Relaxed structures: amorphous Al75La20Si5 oxide

A learned potential made each cell by melting and quenching, and set its density. DFT then relaxed only the atoms.

A cell of the glass (Al24La6O49Si2), relaxed in r2SCAN:
81
Lattice="10.1535 0 0 0 10.1535 0 0 0 10.1535" pbc="T T T"
O 3.516 1.052 0.186
O 4.847 7.543 0.221
Al 0.718 2.859 0.632
O 0.721 1.077 0.819
Al 9.103 8.873 0.758
O 6.514 2.248 1.041
O 3.119 6 1.001
O 7.52 8.048 0.959
O 2.262 3.338 1.126
O 5.997 5.452 1.318
O 8.496 0.224 1.561
Al 3.46 2.058 1.592
Al 5.934 3.74 1.648
Al 10.004 6.262 1.593
Al 4.628 6.551 1.788
O 9.754 3.086 1.943
O 10.128 8.001 1.874
O 4.337 3.476 2.238
Al 2.739 4.697 2.218
Al 7.118 1.205 2.257
Al 9.701 1.316 2.396
O 8.605 5.525 2.377
Al 6.932 8.67 2.531
O 1.077 5.442 2.562
O 6.06 10.132 2.819
Al 6.967 5.905 2.876
O 5.823 7.37 2.866
O 3.19 1.185 3.074
Al 8.589 3.736 3.165
O 6.802 4.08 3.212
O 8.222 1.951 3.382
O 3.792 5.764 3.358
O 0.579 0.81 3.679
O 8.135 8.455 3.857
O 2.024 3.567 4.033
Al 1.967 1.808 4.168
Al 0.877 4.877 4.241
La 0.631 8.59 4.214
O 2.969 8.311 4.4
O 9.379 4.395 4.675
O 7.113 6.205 4.683
La 4.461 10.071 4.686
Al 3.106 6.624 4.787
La 5.153 4.051 4.992
O 1.383 6.284 5.127
Si 7.606 7.691 5.199
O 2.304 1.112 5.732
O 4.811 2.035 5.664
O 6.549 8.71 5.902
Al 8.459 5.277 5.989
O 3.944 5.788 6.068
O 8.796 7.108 6.143
O 0.407 9.268 6.424
O 7 4.451 6.523
Al 0.998 0.697 6.818
O 9.977 2.009 7.034
O 4.486 9.634 7.123
O 2.206 3.774 7.391
O 9.577 4.958 7.427
Si 6.067 9.425 7.361
O 6.661 0.768 7.584
Al 0.513 3.519 7.622
Al 3.323 5.124 7.582
La 3.933 1.75 7.818
La 0.41 7.591 8.052
O 4.747 4.218 8.192
Al 6.461 4.526 8.182
O 1.796 0.759 8.366
O 2.622 6.479 8.411
O 6.602 8.518 8.526
La 8.422 1.318 8.832
O 7.241 5.949 8.958
O 7.617 3.525 9.055
Al 8.838 4.859 9.154
O 0.007 3.431 9.337
O 9.445 9.246 9.275
Al 6.519 7.355 9.776
Al 3.145 7.241 9.886
Al 1.999 0.177 9.996
O 9.806 6.061 10.022
O 2.066 8.594 9.958

A cell of the glass (Al23La7O47Si), relaxed in r2SCAN:
78
Lattice="10.0679 0 0 0 10.0679 0 0 0 10.0679" pbc="T T T"
O 7.687 3.335 0.047
O 4.281 0.014 0.063
O 6.929 6.093 0.102
Al 7.781 7.682 0.061
O 4.879 3.469 0.506
Al 0.684 7.731 0.524
O 6.554 8.806 0.648
O 1.695 9.076 0.862
Al 0.404 4.658 1.116
Al 7.443 4.699 1.119
O 4.09 7.355 1.052
O 9.131 7.861 1.141
O 1.467 6.19 1.233
O 8.962 5.229 1.843
O 0.858 3.342 2.139
Al 4.701 3.831 2.2
Al 2.972 6.573 2.17
La 1.509 1.013 2.427
O 6.457 4.224 2.546
O 3.906 5.272 2.884
La 5.989 8.366 2.923
O 4.222 2.386 3.003
O 9.626 0.086 3.17
O 6.605 0.635 3.265
O 3.85 9.791 3.361
La 9.504 7.166 3.544
O 2.325 7.621 3.453
Al 4.955 1.093 3.832
O 8.636 2.713 3.84
Al 0.229 3.518 3.774
Al 8.314 0.883 4.006
Al 7.305 3.842 4.086
O 0.673 5.163 4.298
O 7.583 8.1 4.334
Si 3.166 8.668 4.389
O 1.253 2.302 4.521
O 8.059 5.306 4.613
O 4.52 7.926 4.938
O 6.128 3.482 5.324
La 4.502 5.456 5.423
O 2.164 9.379 5.401
O 5.043 0.866 5.579
O 8.116 0.622 5.732
Al 1.944 2.772 6.033
O 3.596 3.345 5.973
Al 0.964 5.49 5.999
Al 5.082 2.443 6.33
Al 8.021 5.766 6.266
O 2.486 6.247 6.4
O 9.64 6.655 6.351
O 6.48 6.562 6.52
La 6.319 9.031 6.563
O 0.875 3.963 6.783
Al 1.704 9.893 6.997
Al 8.783 0.773 7.343
O 1.847 1.552 7.28
O 10.024 9.484 7.32
Al 9.635 7.804 7.738
O 7.89 4.885 7.789
O 9.439 2.187 8.127
O 5.211 2.33 8.08
O 4.942 5.106 8.137
O 2.592 9.089 8.247
O 7.344 0.315 8.263
Al 6.381 6.146 8.33
O 8.012 7.681 8.385
O 5.223 7.664 8.531
La 2.906 6.392 8.641
Al 1.262 2.752 8.711
Al 8.751 3.68 8.748
O 2.67 3.918 8.846
Al 4.366 3.629 8.917
O 0.644 7.203 8.938
O 0.2 4.115 9.543
Al 2.551 10.063 9.708
La 6.315 1.366 10.015
O 1.706 1.505 9.967
Al 4.931 8.46 10.045

A cell of the glass (Al24La6O49Si2), relaxed in r2SCAN:
81
Lattice="10.1535 0 0 0 10.1535 0 0 0 10.1535" pbc="T T T"
O 4.058 5.262 0.07
Al 3.523 6.916 0.126
O 6.139 0.085 0.476
Al 0.659 7.877 0.527
O 4.587 8.234 0.574
O 1.897 6.711 0.726
Al 4.42 2.064 1.079
Al 8.017 8.265 1.06
Al 9.945 0.882 1.213
La 8.032 4.292 1.28
O 8.625 2.112 1.398
O 9.382 7.231 1.422
O 1.035 9.398 1.507
O 8.586 9.868 1.462
Al 7.178 1.078 1.574
O 6.033 2.579 1.692
O 3.83 0.472 1.773
O 3.312 3.125 1.982
Al 5.204 9.361 1.968
O 6.732 7.978 2.206
Al 2.213 0.219 2.401
O 1.104 1.63 2.397
O 0.171 4.247 2.598
Al 1.72 3.332 2.681
O 5.727 5.628 2.825
O 6.322 0.304 2.956
O 4.537 8.171 3.243
Si 5.896 7.125 3.352
O 7.936 4.18 3.742
La 0.024 8.128 3.652
La 5.013 3.607 3.809
Si 9.516 4.408 4.015
O 2.183 9.666 4.016
O 2.116 6.95 4.209
O 2.187 3.912 4.282
Al 3.228 8.28 4.443
Al 6.987 0.438 4.542
O 9.703 5.892 4.674
O 8.647 9.962 4.702
O 6.455 7.379 4.83
O 6.784 2.116 5.057
Al 2.498 5.466 5.102
O 9.717 3.268 5.174
O 4.259 5.371 5.304
O 3.842 2.098 5.607
Al 7.954 3.222 5.67
O 5.876 9.995 5.698
La 1.626 1.762 5.766
O 10.133 8.107 6.034
O 3.952 8.22 6.018
Al 5.867 8.341 6.265
Al 9.03 9.448 6.342
Al 10.067 6.398 6.356
O 6.913 4.442 6.491
O 1.476 5.625 6.577
Al 5.379 5.358 6.664
O 7.648 8.705 7.081
O 9.921 0.535 7.208
La 5.222 1.578 7.173
O 8.39 2.724 7.417
O 5.982 6.845 7.404
O 8.815 6.021 7.618
Al 3.413 8.633 7.648
O 1.289 2.853 7.721
O 4.429 4.339 7.734
O 2.333 10.002 7.727
Al 7.597 7.262 8.032
Al 8.083 4.361 8.131
O 5.033 9.328 8.074
Al 9.881 2.391 8.426
Al 0.761 9.974 8.506
O 3.109 7.214 8.578
La 2.068 4.851 8.693
O 0.194 8.471 9.137
O 9.467 3.949 9.318
Al 5.072 4.177 9.357
O 6.802 4.533 9.35
O 4.559 2.48 9.55
O 7.244 7.897 9.649
Al 5.739 8.904 9.578
O 0.253 1.14 9.657

A cell of the glass (Al24La6O49Si2), relaxed in r2SCAN:
81
Lattice="10.1535 0 0 0 10.1535 0 0 0 10.1535" pbc="T T T"
O 9.965 7.225 0.237
Al 7.744 1.7 0.283
O 7.519 6.001 0.297
Al 0.839 8.706 0.256
Al 3.459 2.28 0.403
O 6.942 3.266 0.4
Al 6.165 9.327 0.542
O 1.727 1.789 0.577
Si 8.379 7.317 0.617
O 9.4 1.779 0.848
O 3.347 3.991 0.822
Al 4.837 6.742 1.267
O 6.754 0.643 1.43
Al 7.163 4.679 1.418
O 0.512 4.429 1.523
Al 0.526 2.674 1.612
O 4.186 1.48 1.821
O 5.677 8.163 1.827
O 5.535 5.184 1.872
O 0.914 9.146 1.975
O 8.419 7.727 2.205
O 3.395 6.359 2.349
Al 3.928 4.553 2.378
Al 5.709 1.356 2.699
O 8.195 4.822 2.77
Al 9.919 5.159 2.946
Al 9.951 8.222 2.999
O 0.911 2.226 3.208
La 2.435 0.452 3.276
O 0.466 6.684 3.468
O 6.221 2.628 3.829
O 3.6 3.697 3.79
Al 3.338 6.996 4.015
La 6.832 8.311 4.025
O 5.487 0.278 4.165
O 9.21 9.109 4.307
O 10.006 4.308 4.469
O 2.842 8.608 4.551
O 5.015 6.976 4.661
Al 0.568 2.604 4.9
La 7.667 4.087 5.083
O 1.048 0.806 5.221
O 2.804 5.842 5.243
Al 5.58 1.708 5.304
Al 3.355 3.911 5.5
O 7.947 6.578 5.466
Al 10.053 9.725 5.727
O 4.004 2.134 6.01
O 1.705 3.468 6.007
La 0.578 6.115 6.039
O 9.408 2.634 6.164
Al 4.52 6.419 6.305
O 0.89 8.429 6.404
Al 2.606 8.783 6.351
O 6.804 2.151 6.492
O 4.596 4.664 6.609
O 8.84 0.029 6.911
Si 7.524 6.61 7.071
O 5.95 6.943 7.267
O 3.384 7.418 7.262
Al 8.298 1.678 7.372
O 3.337 9.94 7.379
Al 0.591 3.176 7.473
O 7.636 5.013 7.458
Al 3.314 1.502 7.59
O 8.497 7.66 7.807
O 1.631 1.86 8.121
O 0.87 4.849 8.074
Al 8.539 9.347 8.515
O 9.448 2.486 8.563
La 5.66 4.434 8.703
O 7.601 0.786 8.919
O 4.171 2.327 8.943
Al 3.835 8.133 8.885
O 10.151 9.815 9.342
Al 0.427 1.396 9.451
O 4.912 9.273 9.572
O 4.371 6.485 9.736
O 2.277 8.047 9.755
La 1.786 5.646 9.986
O 7.708 8.631 10.053

A cell of the glass (Al25La7O50Si), relaxed in r2SCAN:
83
Lattice="10.2506 0 0 0 10.2506 0 0 0 10.2506" pbc="T T T"
Al 0.369 4.416 0.101
Al 8.85 0.374 0.215
O 1.319 5.877 0.224
O 6.717 6.7 0.226
Al 5.054 5.962 0.348
O 3.957 4.414 0.364
O 3.81 9.895 0.942
O 3.913 7.199 0.982
Si 7.368 7.943 0.971
La 7.636 3.942 1.072
Al 2.304 6.568 1.528
O 1.401 8.141 1.62
O 9.925 3.933 1.653
O 9.311 10.249 1.838
O 5.635 5.087 1.928
O 8.629 7.46 1.877
O 6.32 8.723 1.944
O 3.33 2.518 2.076
Al 4.511 8.611 2.074
Al 4.111 4.139 2.2
Al 3.283 0.773 2.276
Al 0.599 9.517 2.425
O 7.082 2.067 2.595
O 2.661 5.19 2.657
O 1.584 0.687 2.79
La 1.185 3.233 3.19
O 4.233 10.017 3.337
Al 9.336 7.335 3.499
O 4.415 7.579 3.553
La 7.591 10.164 3.636
Al 6.567 3.051 3.896
O 4.888 3.623 3.889
O 7.553 4.517 3.907
O 10.191 8.797 3.883
O 10.179 5.891 4.092
La 5.849 6.161 4.549
O 7.999 7.464 4.693
Al 8.997 4.839 4.84
Al 4.266 8.871 4.826
O 9.67 3.225 4.967
O 6.928 2.063 5.339
O 2.547 8.8 5.259
O 2.453 3.8 5.406
O 5.801 9.695 5.358
O 9.032 0.502 5.47
Al 4.156 3.346 5.488
La 1.935 6.552 5.764
Al 8.667 2.118 5.875
La 0.896 10.01 6.016
O 4.544 7.425 6.132
Al 5.782 0.93 6.224
O 4.304 1.771 6.153
O 5.15 4.576 6.279
Al 8.562 7.366 6.411
O 8.505 5.521 6.451
O 10.245 7.824 6.787
Al 1.847 3.444 7.056
O 0.676 4.716 7.248
O 1.246 1.819 7.311
O 8.52 2.853 7.466
O 7.472 8.079 7.494
Al 9.262 4.485 7.715
O 6.632 0.707 7.83
O 2.539 7.14 7.917
Al 4.274 7.44 7.86
Al 4.972 4.481 8.012
O 3.294 3.815 8.065
Al 6.722 9.233 8.464
Al 7.252 2.228 8.572
O 2.188 9.719 8.609
O 4.937 8.969 8.679
O 4.941 6.072 8.751
O 6.152 3.52 8.879
Al 1.43 1.186 8.972
La 0.816 7.891 9.199
O 9.157 4.751 9.424
O 10.247 0.245 9.463
O 3.271 1.497 9.457
Al 3.697 10.044 9.453
Al 3.086 3.208 9.74
O 1.311 2.991 9.828
O 7.731 9.157 10.045
O 7.942 1.809 10.1

A cell of the glass (Al24La6O49Si2), relaxed in r2SCAN:
81
Lattice="10.1535 0 0 0 10.1535 0 0 0 10.1535" pbc="T T T"
O 9.142 3.889 0.14
Al 5.087 9.583 0.098
Al 9.517 0.139 0.183
O 3.437 8.931 0.477
O 3.464 5.926 0.94
O 8.724 7.04 0.897
Al 2.089 10.038 0.868
Al 0.235 7.52 1.123
O 8.233 0.172 1.42
O 4.568 3.351 1.373
O 0.52 9.31 1.413
Al 6.736 1.022 1.511
Al 8.906 3.338 1.745
O 2.589 1.218 1.792
O 7.185 2.684 2.034
Al 3.359 4.569 1.955
O 5.471 9.941 1.982
O 10.049 2.047 2.192
O 1.746 4.022 2.513
Al 1.569 2.244 2.724
O 0.582 6.823 2.745
Al 5.613 3.528 2.886
O 9.215 4.544 3.06
La 7.8 6.702 3.068
O 3.215 8.123 3.237
Al 4.621 9.123 3.317
O 4.091 4.405 3.528
O 6.492 4.92 3.528
Al 0.706 5.027 3.598
La 9.442 0.209 3.699
Al 1.697 7.678 3.885
O 5.859 2.259 4.137
O 5.734 7.979 4.095
O 8.139 8.66 4.185
O 1.576 1.62 4.414
O 4.072 0.308 4.514
O 1.823 6.129 4.767
O 1.13 9.095 4.757
La 4.551 6.016 5.034
Si 5.216 1.282 5.24
La 7.868 3.707 5.163
Al 2.393 0.138 5.314
O 0.532 4.051 5.292
O 8.098 6.012 5.429
Al 6.833 8.621 5.437
O 9.18 1.712 5.523
O 6.395 0.237 5.712
Al 0.633 2.313 5.923
Al 1.397 5.246 6.311
O 4.642 2.108 6.48
O 3.072 8.963 6.466
O 5.71 4.672 6.569
O 5.535 7.93 6.647
O 1.68 0.972 6.78
O 2.974 4.67 6.806
O 8.151 8.478 6.774
Al 8.625 6.766 6.872
O 0.25 6.438 7.071
Al 4.305 3.631 7.378
Si 4.29 8.528 7.481
O 8.024 3.627 7.63
O 0.595 2.94 7.821
La 1.031 8.552 7.811
La 7.228 0.172 8.037
Al 6.748 4.756 8.028
Al 1.837 1.773 8.377
O 7.669 6.291 8.378
O 3.503 7.408 8.384
O 4.742 9.774 8.418
O 3.351 2.544 8.815
Al 9.227 3.063 8.793
O 5.458 3.897 8.879
O 8.865 1.363 9.18
O 9.121 8.898 9.202
O 1.279 0.474 9.507
Al 7.903 7.613 9.627
O 6.464 8.545 9.848
Al 4.742 2.684 9.927
O 1.303 7.355 9.914
O 5.767 1.212 10.124
Al 3.047 7.219 10.085
